Relaxed structures from a DFT study of the reaction SiHCl3(g) → SiHCl2* + Cl* (dissociative adsorption; the two halves go to facing atoms of two dimer rows) at whichever two nearby dimer atoms give the lowest path (bare Ge and bare Ge) on clean Ge(001)-2×1, strained by +1.5% in its plane

They can include metastable forms and reference structures, such as a clean host or a free molecule. Learned potentials proposed many of the starting structures, and made any amorphous part.

A slab (Cl3Ge112H33Si), relaxed in r2SCAN+rVV10 with the first 64 atoms held:
149
Lattice="16.241 0 0 0 16.241 0 0 0 27.5" pbc="T T F"
H 2.03 0.848 6
H 6.09 0.848 6
H 10.151 0.848 6
H 14.211 0.848 6
H 2.03 3.212 6
H 6.09 3.212 6
H 10.151 3.212 6
H 14.211 3.212 6
H 2.03 4.908 6
H 6.09 4.908 6
H 10.151 4.908 6
H 14.211 4.908 6
H 2.03 7.272 6
H 6.09 7.272 6
H 10.151 7.272 6
H 14.211 7.272 6
H 2.03 8.969 6
H 6.09 8.969 6
H 10.151 8.969 6
H 14.211 8.969 6
H 2.03 11.333 6
H 6.09 11.333 6
H 10.151 11.333 6
H 14.211 11.333 6
H 2.03 13.029 6
H 6.09 13.029 6
H 10.151 13.029 6
H 14.211 13.029 6
H 2.03 15.393 6
H 6.09 15.393 6
H 10.151 15.393 6
H 14.211 15.393 6
Ge 2.03 2.03 6.987
Ge 6.09 2.03 6.987
Ge 10.151 2.03 6.987
Ge 14.211 2.03 6.987
Ge 2.03 6.09 6.987
Ge 6.09 6.09 6.987
Ge 10.151 6.09 6.987
Ge 14.211 6.09 6.987
Ge 2.03 10.151 6.987
Ge 6.09 10.151 6.987
Ge 10.151 10.151 6.987
Ge 14.211 10.151 6.987
Ge 2.03 14.211 6.987
Ge 6.09 14.211 6.987
Ge 10.151 14.211 6.987
Ge 14.211 14.211 6.987
Ge 0 2.03 8.387
Ge 4.06 2.03 8.387
Ge 8.12 2.03 8.387
Ge 12.181 2.03 8.387
Ge 0 6.09 8.387
Ge 4.06 6.09 8.387
Ge 8.12 6.09 8.387
Ge 12.181 6.09 8.387
Ge 0 10.151 8.387
Ge 4.06 10.151 8.387
Ge 8.12 10.151 8.387
Ge 12.181 10.151 8.387
Ge 0 14.211 8.387
Ge 4.06 14.211 8.387
Ge 8.12 14.211 8.387
Ge 12.181 14.211 8.387
Ge 4.125 -0.001 9.778
Ge 8.109 0.005 9.789
Ge 12.238 0.001 9.786
Ge 16.224 -0.001 9.789
Ge 4.078 4.059 9.782
Ge 8.062 4.064 9.782
Ge 12.203 4.058 9.776
Ge 16.189 4.058 9.772
Ge 4.119 8.12 9.778
Ge 8.081 8.119 9.77
Ge 12.222 8.122 9.781
Ge 16.229 8.121 9.782
Ge 4.079 12.182 9.783
Ge 8.07 12.175 9.791
Ge 12.202 12.182 9.78
Ge 16.186 12.184 9.774
Ge 2 4.058 11.081
Ge 10.135 4.053 11.077
Ge 2.063 8.122 11.086
Ge 10.146 8.133 11.068
Ge 1.998 12.182 11.081
Ge 10.143 12.196 11.097
Ge 2.067 16.239 11.081
Ge 10.182 16.238 11.099
Ge 14.194 4.04 11.259
Ge 6.062 4.059 11.278
Ge 6.107 8.124 11.281
Ge 14.226 8.126 11.26
Ge 6.063 12.184 11.278
Ge 14.193 12.204 11.263
Ge 6.117 16.236 11.276
Ge 14.231 16.23 11.286
Ge 10.076 6.1 12.417
Ge 10.084 10.14 12.449
Ge 2.03 2.029 12.453
Ge 10.135 2.038 12.472
Ge 2.031 6.088 12.452
Ge 2.03 10.153 12.458
Ge 2.03 14.21 12.457
Ge 10.172 14.223 12.475
Ge 6.083 2.025 12.721
Ge 14.216 2.025 12.729
Ge 6.079 6.086 12.725
Ge 14.255 6.081 12.682
Ge 6.091 10.159 12.726
Ge 14.245 10.163 12.69
Ge 6.106 14.212 12.731
Ge 14.191 14.209 12.756
Ge 3.962 1.904 14.042
Ge 0.101 2.148 14.045
Ge 0.105 5.959 14.048
Ge 8.209 5.969 14.023
Ge 12.108 6.032 13.959
Ge 3.96 6.216 14.047
Ge 3.966 10.031 14.042
Ge 8.207 10.313 14.042
Ge 12.104 10.266 13.965
Ge 0.093 14.08 14.046
Ge 3.972 14.334 14.039
Ge 12.092 1.857 14.058
Ge 8.197 2.137 14.054
Ge 0.098 10.288 14.052
Ge 8.224 14.053 14.054
Ge 12.047 14.295 14.056
Ge 11.077 3.958 14.823
Ge 3.066 4.058 14.817
Ge 0.988 8.126 14.807
Ge 11.229 8.153 14.77
Ge 3.065 12.185 14.815
Ge 0.998 16.231 14.814
Ge 9.119 16.217 14.801
Ge 8.743 8.136 15.108
Ge 11.236 12.242 15.22
Ge 0.66 4.052 15.638
Ge 8.696 4.065 15.637
Ge 3.388 8.125 15.629
Ge 0.661 12.188 15.647
Ge 3.399 16.237 15.627
Ge 11.506 16.207 15.624
Ge 8.702 12.175 15.707
Cl 12.264 12.106 17.17
Si 8.516 7.96 17.462
Cl 6.708 7.063 17.849
Cl 10.039 6.772 18.186
H 8.556 9.224 18.225

A slab (Cl3Ge112H33Si), relaxed in r2SCAN+rVV10 with the first 64 atoms held:
149
Lattice="16.241 0 0 0 16.241 0 0 0 27.5" pbc="T T F"
H 2.03 0.848 6
H 6.09 0.848 6
H 10.151 0.848 6
H 14.211 0.848 6
H 2.03 3.212 6
H 6.09 3.212 6
H 10.151 3.212 6
H 14.211 3.212 6
H 2.03 4.908 6
H 6.09 4.908 6
H 10.151 4.908 6
H 14.211 4.908 6
H 2.03 7.272 6
H 6.09 7.272 6
H 10.151 7.272 6
H 14.211 7.272 6
H 2.03 8.969 6
H 6.09 8.969 6
H 10.151 8.969 6
H 14.211 8.969 6
H 2.03 11.333 6
H 6.09 11.333 6
H 10.151 11.333 6
H 14.211 11.333 6
H 2.03 13.029 6
H 6.09 13.029 6
H 10.151 13.029 6
H 14.211 13.029 6
H 2.03 15.393 6
H 6.09 15.393 6
H 10.151 15.393 6
H 14.211 15.393 6
Ge 2.03 2.03 6.987
Ge 6.09 2.03 6.987
Ge 10.151 2.03 6.987
Ge 14.211 2.03 6.987
Ge 2.03 6.09 6.987
Ge 6.09 6.09 6.987
Ge 10.151 6.09 6.987
Ge 14.211 6.09 6.987
Ge 2.03 10.151 6.987
Ge 6.09 10.151 6.987
Ge 10.151 10.151 6.987
Ge 14.211 10.151 6.987
Ge 2.03 14.211 6.987
Ge 6.09 14.211 6.987
Ge 10.151 14.211 6.987
Ge 14.211 14.211 6.987
Ge 0 2.03 8.387
Ge 4.06 2.03 8.387
Ge 8.12 2.03 8.387
Ge 12.181 2.03 8.387
Ge 0 6.09 8.387
Ge 4.06 6.09 8.387
Ge 8.12 6.09 8.387
Ge 12.181 6.09 8.387
Ge 0 10.151 8.387
Ge 4.06 10.151 8.387
Ge 8.12 10.151 8.387
Ge 12.181 10.151 8.387
Ge 0 14.211 8.387
Ge 4.06 14.211 8.387
Ge 8.12 14.211 8.387
Ge 12.181 14.211 8.387
Ge 4.112 0.003 9.772
Ge 8.099 0 9.779
Ge 16.223 0.002 9.781
Ge 4.076 4.062 9.791
Ge 8.062 4.06 9.786
Ge 12.19 4.057 9.789
Ge 16.174 4.061 9.779
Ge 4.115 8.116 9.772
Ge 8.105 8.119 9.783
Ge 12.236 8.124 9.788
Ge 16.225 8.119 9.783
Ge 4.073 12.182 9.78
Ge 8.078 12.181 9.778
Ge 12.224 12.184 9.767
Ge 16.183 12.181 9.778
Ge 12.235 16.234 9.787
Ge 2.06 0.004 11.08
Ge 1.991 4.064 11.081
Ge 10.117 4.062 11.099
Ge 2.064 8.119 11.081
Ge 10.169 8.1 11.098
Ge 1.998 12.18 11.084
Ge 10.158 12.169 11.056
Ge 10.162 16.236 11.092
Ge 6.106 0.021 11.26
Ge 14.238 0.006 11.276
Ge 6.07 4.074 11.288
Ge 14.181 4.067 11.278
Ge 6.106 8.096 11.258
Ge 14.24 8.117 11.275
Ge 6.073 12.18 11.258
Ge 14.194 12.178 11.281
Ge 10.23 10.167 12.431
Ge 2.028 14.214 12.449
Ge 10.217 14.177 12.441
Ge 2.029 2.032 12.453
Ge 10.162 2.02 12.473
Ge 2.026 6.092 12.459
Ge 10.124 6.077 12.483
Ge 2.031 10.149 12.456
Ge 6.082 2.038 12.729
Ge 14.213 2.036 12.725
Ge 14.189 6.092 12.732
Ge 6.052 10.138 12.677
Ge 14.21 10.141 12.724
Ge 6.041 14.223 12.685
Ge 14.224 14.221 12.72
Ge 6.11 6.098 12.758
Ge 8.211 10.048 13.902
Ge 3.957 1.914 14.045
Ge 0.095 2.158 14.043
Ge 0.083 5.966 14.04
Ge 3.966 6.222 14.046
Ge 3.962 10.017 14.048
Ge 12.096 9.975 14.045
Ge 0.094 10.272 14.037
Ge 0.101 14.087 14.041
Ge 3.95 14.344 14.048
Ge 8.174 14.263 13.982
Ge 12.102 14.348 14.032
Ge 12.095 1.927 14.058
Ge 8.204 2.213 14.056
Ge 8.251 6.034 14.069
Ge 12.07 6.258 14.059
Ge 0.994 0.004 14.815
Ge 9.21 0.108 14.818
Ge 3.06 4.071 14.817
Ge 11.18 4.095 14.802
Ge 0.987 8.116 14.814
Ge 9.045 12.142 14.818
Ge 3.069 12.177 14.81
Ge 11.574 12.166 15.085
Ge 9.016 8.111 15.212
Ge 3.398 0.01 15.638
Ge 11.587 0 15.64
Ge 0.658 4.065 15.629
Ge 8.792 4.104 15.626
Ge 3.39 8.117 15.639
Ge 0.666 12.177 15.627
Ge 11.56 8.136 15.712
H 6.408 8.486 17.223
Cl 11.935 12.198 17.244
Si 7.89 8.549 17.252
Cl 8.361 10.485 17.843
Cl 8.522 7.258 18.718
